Relaxed structures from a DFT study of AlCl3 adsorbed on Mo(110)

They can include metastable forms and reference structures, such as a clean host or a free molecule. Learned potentials proposed many of the starting structures, and made any amorphous part.

A slab (AlCl3Mo64), relaxed in rev-vdW-DF2 with the first 32 atoms held:
68
Lattice="10.9074 0 0 -3.6358 10.2836 0 0 0 25" pbc="T T F"
Mo 0 0 6
Mo 2.727 0 6
Mo 5.454 0 6
Mo 8.181 0 6
Mo -0.909 2.571 6
Mo 1.818 2.571 6
Mo 4.545 2.571 6
Mo 7.272 2.571 6
Mo -1.818 5.142 6
Mo 0.909 5.142 6
Mo 3.636 5.142 6
Mo 6.363 5.142 6
Mo -2.727 7.713 6
Mo 0 7.713 6
Mo 2.727 7.713 6
Mo 5.454 7.713 6
Mo 0.909 1.285 8.226
Mo 3.636 1.285 8.226
Mo 6.363 1.285 8.226
Mo 9.089 1.285 8.226
Mo 0 3.856 8.226
Mo 2.727 3.856 8.226
Mo 5.454 3.856 8.226
Mo 8.181 3.856 8.226
Mo -0.909 6.427 8.226
Mo 1.818 6.427 8.226
Mo 4.545 6.427 8.226
Mo 7.272 6.427 8.226
Mo -1.818 8.998 8.226
Mo 0.909 8.998 8.226
Mo 3.636 8.998 8.226
Mo 6.363 8.998 8.226
Mo 2.725 -0.001 10.459
Mo 8.18 0.001 10.471
Mo 1.813 2.578 10.471
Mo 4.545 2.571 10.456
Mo 7.271 2.575 10.465
Mo 9.999 2.566 10.461
Mo -1.81 5.136 10.47
Mo 3.628 5.144 10.471
Mo 6.363 5.144 10.459
Mo 0.897 5.15 10.474
Mo -2.722 7.71 10.458
Mo 0.008 7.707 10.47
Mo 2.731 7.714 10.461
Mo 5.457 7.71 10.46
Mo -3.632 10.282 10.46
Mo 1.814 10.283 10.465
Mo 0.919 1.255 12.593
Mo 3.646 1.286 12.604
Mo 6.352 1.294 12.607
Mo 9.08 1.271 12.585
Mo 2.754 3.837 12.572
Mo 5.457 3.846 12.604
Mo 8.15 3.844 12.585
Mo 4.577 6.428 12.593
Mo 7.244 6.428 12.593
Mo -0.942 6.45 12.638
Mo -1.828 9.025 12.593
Mo 0.911 9.032 12.585
Mo 3.646 9.012 12.585
Mo 6.362 8.999 12.597
Mo -0.017 3.795 12.668
Mo 1.87 6.464 12.668
Al 0.366 5.527 14.771
Cl -1.38 6.761 15.34
Cl 0.156 3.431 15.371
Cl 2.272 6.425 15.371

A slab (AlCl3Mo64), relaxed in rev-vdW-DF2 with the first 32 atoms held:
68
Lattice="10.9074 0 0 -3.6358 10.2836 0 0 0 25" pbc="T T F"
Mo 0 0 6
Mo 2.727 0 6
Mo 5.454 0 6
Mo 8.181 0 6
Mo -0.909 2.571 6
Mo 1.818 2.571 6
Mo 4.545 2.571 6
Mo 7.272 2.571 6
Mo -1.818 5.142 6
Mo 0.909 5.142 6
Mo 3.636 5.142 6
Mo 6.363 5.142 6
Mo -2.727 7.713 6
Mo 0 7.713 6
Mo 2.727 7.713 6
Mo 5.454 7.713 6
Mo 0.909 1.285 8.226
Mo 3.636 1.285 8.226
Mo 6.363 1.285 8.226
Mo 9.089 1.285 8.226
Mo 0 3.856 8.226
Mo 2.727 3.856 8.226
Mo 5.454 3.856 8.226
Mo 8.181 3.856 8.226
Mo -0.909 6.427 8.226
Mo 1.818 6.427 8.226
Mo 4.545 6.427 8.226
Mo 7.272 6.427 8.226
Mo -1.818 8.998 8.226
Mo 0.909 8.998 8.226
Mo 3.636 8.998 8.226
Mo 6.363 8.998 8.226
Mo 5.451 0.02 10.441
Mo 4.527 10.274 10.448
Mo 2.732 0.002 10.451
Mo 1.802 2.566 10.466
Mo 4.538 2.571 10.454
Mo 7.269 2.568 10.46
Mo 9.993 2.559 10.461
Mo 3.645 5.149 10.451
Mo 6.369 5.137 10.452
Mo 9.087 5.131 10.453
Mo 0.903 5.162 10.475
Mo -2.718 7.709 10.466
Mo 0.002 7.711 10.471
Mo 2.72 7.725 10.472
Mo 5.457 7.714 10.46
Mo 7.266 10.282 10.476
Mo 3.632 1.289 12.619
Mo 6.387 1.284 12.601
Mo 9.032 1.322 12.613
Mo 2.793 3.853 12.599
Mo 5.466 3.859 12.614
Mo 8.102 3.917 12.614
Mo 1.884 6.425 12.646
Mo 4.56 6.424 12.6
Mo 7.291 6.436 12.61
Mo -1.889 9.033 12.61
Mo 0.869 9.036 12.608
Mo 3.647 9.004 12.582
Mo 6.359 8.98 12.599
Mo 0.994 1.22 12.65
Mo -0.075 3.841 12.657
Mo -0.928 6.407 12.674
Cl -0.422 2.054 14.53
Cl 0.531 7.464 14.56
Al 1.474 4.681 14.727
Cl 1.218 4.656 16.819

A slab (AlCl3Mo64), relaxed in rev-vdW-DF2 with the first 32 atoms held:
68
Lattice="10.9074 0 0 -3.6358 10.2836 0 0 0 25" pbc="T T F"
Mo 0 0 6
Mo 2.727 0 6
Mo 5.454 0 6
Mo 8.181 0 6
Mo -0.909 2.571 6
Mo 1.818 2.571 6
Mo 4.545 2.571 6
Mo 7.272 2.571 6
Mo -1.818 5.142 6
Mo 0.909 5.142 6
Mo 3.636 5.142 6
Mo 6.363 5.142 6
Mo -2.727 7.713 6
Mo 0 7.713 6
Mo 2.727 7.713 6
Mo 5.454 7.713 6
Mo 0.909 1.285 8.226
Mo 3.636 1.285 8.226
Mo 6.363 1.285 8.226
Mo 9.089 1.285 8.226
Mo 0 3.856 8.226
Mo 2.727 3.856 8.226
Mo 5.454 3.856 8.226
Mo 8.181 3.856 8.226
Mo -0.909 6.427 8.226
Mo 1.818 6.427 8.226
Mo 4.545 6.427 8.226
Mo 7.272 6.427 8.226
Mo -1.818 8.998 8.226
Mo 0.909 8.998 8.226
Mo 3.636 8.998 8.226
Mo 6.363 8.998 8.226
Mo 8.173 0.006 10.47
Mo -0.908 2.567 10.465
Mo 1.818 2.571 10.456
Mo 4.55 2.564 10.471
Mo 7.271 2.575 10.462
Mo -1.817 5.141 10.471
Mo 0.913 5.142 10.465
Mo 3.638 5.142 10.459
Mo 6.359 5.144 10.46
Mo -0.004 7.712 10.462
Mo 2.719 7.718 10.47
Mo 5.45 7.715 10.458
Mo 8.178 7.715 10.46
Mo -3.635 10.282 10.459
Mo -0.9 10.281 10.471
Mo 1.831 10.275 10.473
Mo 0.907 1.295 12.604
Mo 3.61 1.304 12.572
Mo 9.122 1.298 12.585
Mo 0.011 3.849 12.606
Mo 2.717 3.855 12.605
Mo 5.444 3.886 12.594
Mo 8.191 3.871 12.586
Mo -0.919 6.414 12.586
Mo 1.817 6.393 12.585
Mo 4.556 6.401 12.592
Mo 7.274 6.426 12.597
Mo -1.849 8.998 12.594
Mo 3.668 8.976 12.636
Mo 6.392 8.997 12.592
Mo 6.381 1.347 12.671
Mo 0.858 8.961 12.671
Al 2.368 9.896 14.773
Cl 4.12 8.662 15.332
Cl 6.232 1.706 15.379
Cl 0.47 8.988 15.382
